Relaxed structures: P63mc AlN(10-10) on R-3m B6O(10-11)

3 cells of AlN(10-10) on 2 of B6O(10-11), with [0001] along [1-10-1]; the film is strained by +4.4% and −2.8% in the plane and −0.2% along its normal. The learned potential PET-MAD placed the film on the substrate, for up to three pairs of terminations. DFT then relaxed up to 6 Å on each side of the interface, with the rest of the substrate held and the rest of the film rigid, and the same atoms of each slab alone.

The interface (42 Al, 96 B, 42 N and 16 O atoms), relaxed in r2SCAN+rVV10:
196
Lattice="5.1304 0 0 -0.496 9.1546 0 0 0 48" pbc="T T F"
O 0.652 0.4 6.631
O 2.97 4.977 6.631
B 3.692 2.268 6.936
B -0.07 3.11 6.943
B 0.879 6.845 6.936
B 2.247 7.687 6.943
B 0.027 1.421 7.35
B 3.598 3.957 7.349
B 2.344 5.998 7.35
B 0.784 8.534 7.349
B 3.585 1.151 8.246
B 0.987 2.707 8.235
B 2.647 2.679 8.247
B 0.047 4.234 8.235
B 0.772 5.728 8.246
B -0.166 7.256 8.247
B 3.304 7.284 8.235
B 2.364 8.812 8.235
B -0.023 1.477 9.12
B 3.625 3.888 9.121
B 2.294 6.055 9.12
B 0.811 8.466 9.121
B -0.01 3.147 9.64
B 2.307 7.724 9.64
B 3.6 2.213 9.676
B 0.787 6.791 9.676
O 0.68 0.417 9.888
O 2.997 4.995 9.888
O 0.632 3.541 10.929
O 2.949 8.119 10.929
B 2.858 1.757 11.123
B 0.045 6.334 11.123
B 1.319 0.811 11.165
B 3.636 5.388 11.165
B 2.819 0.076 11.697
B 1.341 2.481 11.697
B 0.006 4.653 11.697
B 3.658 7.059 11.697
B 0.348 1.258 12.584
B 3.791 1.285 12.565
B 2.859 2.801 12.565
B 3.597 4.319 12.584
B 2.665 5.836 12.584
B 0.977 5.862 12.565
B 0.045 7.379 12.565
B 0.784 8.897 12.584
B 2.798 0.062 13.451
B 1.319 2.468 13.451
B -0.016 4.64 13.451
B 3.636 7.045 13.451
B 1.28 0.787 14.025
B 2.819 1.733 13.984
B 3.597 5.364 14.025
B 0.006 6.31 13.984
O 0.693 3.579 14.219
O 3.011 8.157 14.219
O 3.445 2.117 15.279
O 0.632 6.695 15.279
B 0.541 0.333 15.473
B 1.319 3.964 15.515
B 2.858 4.91 15.473
B 3.636 8.541 15.515
B 4.154 1.057 16.048
B 2.819 3.229 16.048
B 1.341 5.634 16.048
B 0.006 7.806 16.048
B 0.541 1.377 16.915
B 1.28 2.895 16.934
B 0.348 4.412 16.934
B 3.791 4.438 16.915
B 2.858 5.955 16.915
B 3.597 7.472 16.934
B 0.977 9.015 16.915
B 2.665 8.989 16.934
B 4.132 1.044 17.801
B 2.797 3.215 17.801
B 1.319 5.621 17.801
B -0.016 7.793 17.801
B 0.502 0.309 18.334
B 2.819 4.886 18.334
B 1.28 3.94 18.375
B 3.597 8.517 18.375
O 3.507 2.155 18.569
O 0.693 6.732 18.569
O 1.168 0.705 19.612
O 3.421 5.239 19.636
B 0.533 3.487 19.809
B 4.128 2.511 19.875
B 1.325 7.126 19.853
B 2.879 8.054 19.853
B 0.519 1.811 20.363
B 4.129 4.171 20.404
B 2.806 6.366 20.383
B 1.372 8.805 20.411
B 1.47 3.04 21.247
B 0.502 4.539 21.24
B 1.24 6.061 21.245
B 4.129 1.435 21.295
B 3.16 2.911 21.314
B 3.799 7.545 21.281
B 0.369 7.592 21.272
B 2.919 9.073 21.328
B 0.538 1.814 22.079
B 2.783 6.285 22.119
B 4.065 4.172 22.169
B 1.386 8.822 22.184
B 0.479 3.501 22.637
B 1.322 7.133 22.627
B 4.174 2.401 22.807
O 3.309 5.175 22.792
B 2.941 7.889 22.831
O 1.232 0.808 22.871
N 4.016 1.772 24.295
N 3.615 7.839 24.27
Al 0.805 1.536 24.525
Al 0.418 7.626 24.481
Al 0.683 4.589 24.583
N 4.044 4.733 24.97
Al 3.417 0.164 25.231
Al 3.128 6.257 25.349
N 1.511 0.035 25.385
N 1.431 3.049 25.432
Al 3.316 3.146 25.418
N 1.253 6.189 25.417
N 4.078 0.135 27.053
Al 0.882 0.069 27.159
Al 0.723 3.117 27.195
N 3.94 3.13 27.209
Al 0.556 6.183 27.173
N 3.769 6.281 27.169
Al 3.217 4.688 28.043
Al 3.03 7.756 28.045
N 1.441 1.606 28.075
Al 3.36 1.596 28.062
N 1.286 4.677 28.066
N 1.112 7.739 28.072
Al 0.8 1.617 29.843
N 4.006 1.637 29.837
Al 0.635 4.669 29.843
N 3.841 4.688 29.837
Al 0.469 7.72 29.843
N 3.675 7.74 29.837
N 1.523 0.111 30.747
Al 3.448 0.091 30.741
Al 3.283 3.143 30.741
N 1.358 3.163 30.747
N 1.193 6.214 30.747
Al 3.117 6.195 30.741
Al 0.883 0.091 32.525
N 4.089 0.111 32.519
Al 0.717 3.143 32.525
N 3.923 3.162 32.519
Al 0.552 6.194 32.525
N 3.758 6.214 32.519
N 1.441 1.637 33.429
Al 3.365 1.617 33.422
N 1.275 4.688 33.429
Al 3.2 4.669 33.422
N 1.11 7.74 33.429
Al 3.034 7.72 33.422
Al 0.8 1.617 35.207
N 4.006 1.637 35.2
Al 0.635 4.669 35.207
N 3.841 4.688 35.2
Al 0.469 7.72 35.207
N 3.675 7.74 35.2
N 1.523 0.111 36.11
Al 3.448 0.091 36.104
Al 3.283 3.143 36.104
N 1.358 3.163 36.11
N 1.193 6.214 36.11
Al 3.117 6.195 36.104
Al 0.897 0.09 37.895
N 4.096 0.112 37.888
Al 0.732 3.142 37.895
N 3.931 3.163 37.888
Al 0.566 6.193 37.895
N 3.766 6.215 37.888
Al 3.349 1.616 38.743
Al 3.184 4.668 38.743
Al 3.019 7.719 38.743
N 1.443 1.636 38.78
N 1.278 4.688 38.78
N 1.112 7.739 38.78
Al 0.837 1.615 40.645
N 4.04 1.648 40.588
Al 0.672 4.667 40.645
N 3.874 4.699 40.588
Al 0.507 7.718 40.645
N 3.709 7.751 40.588
Al 3.317 0.09 41.211
Al 3.152 3.141 41.211
Al 2.986 6.193 41.211
N 1.565 0.115 41.399
N 1.4 3.167 41.399
N 1.234 6.218 41.399

The strained slab of P63mc AlN(10-10) alone (42 Al and 42 N atoms), relaxed in r2SCAN+rVV10:
84
Lattice="5.1304 0 0 -0.496 9.1546 0 0 0 30.24" pbc="T T F"
N 4.034 1.592 6.681
N 3.869 4.644 6.681
N 3.703 7.695 6.681
Al 0.654 1.569 6.877
Al 0.488 4.62 6.877
Al 0.323 7.672 6.877
Al 3.474 0.04 7.437
Al 3.308 3.091 7.437
Al 3.143 6.143 7.437
N 1.544 0.075 7.506
N 1.378 3.127 7.506
N 1.213 6.179 7.506
Al 0.858 0.044 9.341
N 4.079 0.063 9.306
Al 0.693 3.096 9.341
N 3.913 3.115 9.306
Al 0.527 6.147 9.341
N 3.748 6.166 9.306
N 1.433 1.592 10.206
Al 3.367 1.568 10.191
N 1.268 4.644 10.206
Al 3.202 4.62 10.191
N 1.103 7.695 10.206
Al 3.037 7.671 10.191
Al 0.787 1.57 11.99
N 3.993 1.59 11.984
Al 0.622 4.622 11.99
N 3.828 4.641 11.984
Al 0.457 7.673 11.99
N 3.663 7.693 11.984
Al 3.435 0.045 12.887
N 1.511 0.064 12.893
N 1.345 3.116 12.893
Al 3.27 3.096 12.887
Al 3.105 6.148 12.887
N 1.18 6.167 12.893
Al 0.87 0.044 14.671
N 4.076 0.064 14.665
Al 0.705 3.096 14.671
N 3.911 3.115 14.665
Al 0.539 6.147 14.671
N 3.745 6.167 14.665
N 1.428 1.59 15.575
Al 3.353 1.57 15.569
N 1.263 4.641 15.575
Al 3.187 4.622 15.569
N 1.097 7.693 15.575
Al 3.022 7.673 15.569
N 3.993 1.59 17.347
N 3.828 4.641 17.347
N 3.663 7.693 17.347
Al 0.787 1.57 17.353
Al 0.622 4.622 17.353
Al 0.457 7.673 17.353
Al 3.435 0.045 18.25
N 1.511 0.064 18.256
N 1.345 3.116 18.256
Al 3.27 3.096 18.25
Al 3.105 6.148 18.25
N 1.18 6.167 18.256
Al 0.884 0.043 20.041
N 4.084 0.065 20.034
Al 0.719 3.095 20.041
N 3.918 3.117 20.034
Al 0.554 6.146 20.041
N 3.753 6.168 20.034
N 1.431 1.589 20.926
Al 3.337 1.569 20.889
N 1.265 4.641 20.926
Al 3.172 4.621 20.889
N 1.1 7.692 20.926
Al 3.006 7.672 20.889
N 4.027 1.601 22.734
N 3.862 4.652 22.734
N 3.697 7.704 22.734
Al 0.825 1.568 22.791
Al 0.659 4.62 22.791
Al 0.494 7.671 22.791
Al 3.304 0.043 23.357
Al 3.139 3.095 23.357
Al 2.974 6.146 23.357
N 1.552 0.068 23.545
N 1.387 3.12 23.545
N 1.222 6.171 23.545
